Relaxed surfaces of Zr4Co2In5 (P2/m)

Miller indices refer to the conventional cell with roughly a = 7.5 Å, b = 3.3 Å, c = 9.2 Å, beta = 95.0°. A slab's termination, or an adsorbate's site, needn't be the most stable one. Unless it was free, the lattice is the bulk crystal's, which may come from another functional.

A (10-1) slab (4 Co, 10 In and 8 Zr atoms), relaxed in RPBE:
22
Lattice="3.3259 0 0 0 11.4375 0 0 0 27.4063" pbc="T T F"
In 1.663 10.857 7.511
In 1.663 4.072 8.836
Zr 0 1.519 9.177
Zr 0 9.453 9.745
In 1.663 6.794 10.265
Co 1.663 11.253 10.416
Co 1.663 2.316 11.156
Zr 0 4.225 11.603
Zr 0 0.611 12.365
In 1.663 9.267 12.42
In 1.663 6.224 13.464
In 1.663 2.873 13.942
Zr 0 8.485 15.041
In 1.663 11.266 14.987
Zr 0 4.871 15.804
Co 1.663 6.78 16.25
Co 1.663 9.28 16.99
In 1.663 2.302 17.141
Zr 0 11.081 17.661
Zr 0 7.577 18.229
In 1.663 5.024 18.57
In 1.663 9.676 19.896

A (10-1) slab with H added as an adsorbate (8 Co, 1 H, 20 In and 16 Zr atoms), relaxed in RPBE with the first 22 atoms held:
45
Lattice="6.6518 0 0 0 11.4375 0 0 0 27.4063" pbc="T T F"
In 1.663 10.857 6.261
In 4.989 10.857 6.261
In 1.663 4.072 7.586
In 4.989 4.072 7.586
Zr 0 1.519 7.927
Zr 3.326 1.519 7.927
Zr 0 9.453 8.495
Zr 3.326 9.453 8.495
In 1.663 6.794 9.015
In 4.989 6.794 9.015
Co 1.663 11.253 9.166
Co 4.989 11.253 9.166
Co 1.663 2.316 9.906
Co 4.989 2.316 9.906
Zr 0 4.225 10.353
Zr 3.326 4.225 10.353
Zr 0 0.611 11.115
Zr 3.326 0.611 11.115
In 1.663 9.267 11.17
In 4.989 9.267 11.17
In 1.663 6.224 12.214
In 4.989 6.224 12.214
In 1.663 2.858 12.693
In 4.989 2.875 12.655
In 4.989 11.252 13.738
Zr 0.005 8.493 13.791
Zr 3.321 8.493 13.791
In 1.663 11.266 13.762
Zr 0.004 4.862 14.532
Zr 3.322 4.862 14.532
Co 1.663 6.773 14.98
Co 4.989 6.77 14.985
Co 4.989 9.249 15.749
Co 1.663 9.265 15.728
In 4.989 2.318 15.759
In 1.663 2.298 15.924
Zr 3.372 11.094 16.451
Zr 6.606 11.094 16.451
Zr 0.008 7.569 16.957
Zr 3.318 7.569 16.957
In 1.663 5.02 17.315
In 4.989 5.019 17.295
H 4.989 0.058 17.792
In 1.663 9.735 18.599
In 4.989 9.454 18.709

A (10-1) slab with H added as an adsorbate (8 Co, 1 H, 20 In and 16 Zr atoms), relaxed in RPBE with the first 22 atoms held:
45
Lattice="6.6518 0 0 0 11.4375 0 0 0 27.4063" pbc="T T F"
In 1.663 10.857 6.261
In 4.989 10.857 6.261
In 1.663 4.072 7.586
In 4.989 4.072 7.586
Zr 0 1.519 7.927
Zr 3.326 1.519 7.927
Zr 0 9.453 8.495
Zr 3.326 9.453 8.495
In 1.663 6.794 9.015
In 4.989 6.794 9.015
Co 1.663 11.253 9.166
Co 4.989 11.253 9.166
Co 1.663 2.316 9.906
Co 4.989 2.316 9.906
Zr 0 4.225 10.353
Zr 3.326 4.225 10.353
Zr 0 0.611 11.115
Zr 3.326 0.611 11.115
In 1.663 9.267 11.17
In 4.989 9.267 11.17
In 1.663 6.224 12.214
In 4.989 6.224 12.214
In 1.663 2.871 12.679
In 4.989 2.869 12.684
In 1.663 11.255 13.723
In 4.989 11.252 13.722
Zr 3.328 8.473 13.806
Zr 6.649 8.473 13.806
Zr 3.334 4.866 14.534
Zr 6.644 4.866 14.534
Co 1.663 6.775 15.013
Co 4.989 6.768 14.982
Co 1.663 9.288 15.737
Co 4.989 9.253 15.736
In 1.663 2.269 15.861
In 4.989 2.307 15.896
Zr 3.34 11.078 16.389
Zr 6.637 11.078 16.389
Zr 0.045 7.595 17.032
Zr 3.281 7.595 17.032
In 1.663 4.969 17.251
In 4.989 5.059 17.303
H 1.663 7.692 18.41
In 4.989 9.671 18.618
In 1.663 9.917 18.655

A (10-1) slab with N added as an adsorbate (8 Co, 20 In, 1 N and 16 Zr atoms), relaxed in RPBE with the first 22 atoms held:
45
Lattice="6.6518 0 0 0 11.4375 0 0 0 27.4063" pbc="T T F"
In 1.663 10.857 6.261
In 4.989 10.857 6.261
In 1.663 4.072 7.586
In 4.989 4.072 7.586
Zr 0 1.519 7.927
Zr 3.326 1.519 7.927
Zr 0 9.453 8.495
Zr 3.326 9.453 8.495
In 1.663 6.794 9.015
In 4.989 6.794 9.015
Co 1.663 11.253 9.166
Co 4.989 11.253 9.166
Co 1.663 2.316 9.906
Co 4.989 2.316 9.906
Zr 0 4.225 10.353
Zr 3.326 4.225 10.353
Zr 0 0.611 11.115
Zr 3.326 0.611 11.115
In 1.663 9.267 11.17
In 4.989 9.267 11.17
In 1.663 6.224 12.214
In 4.989 6.224 12.214
In 4.989 2.879 12.626
In 1.663 2.837 12.691
Zr 0.003 8.502 13.805
Zr 3.323 8.502 13.805
In 1.663 11.246 13.796
In 4.989 11.259 13.784
Zr 0.01 4.854 14.519
Zr 3.316 4.854 14.519
Co 1.663 6.733 14.976
Co 4.989 6.74 14.97
In 4.989 2.364 15.66
Co 1.663 9.167 15.748
Co 4.989 9.201 15.722
In 1.663 2.321 15.909
Zr 3.407 11.214 16.609
Zr 6.57 11.214 16.609
Zr 0.006 7.592 16.96
Zr 3.32 7.592 16.96
In 1.663 5.028 17.312
In 4.989 5.029 17.282
N 4.989 0.244 17.752
In 1.663 9.631 18.651
In 4.989 9.515 18.758
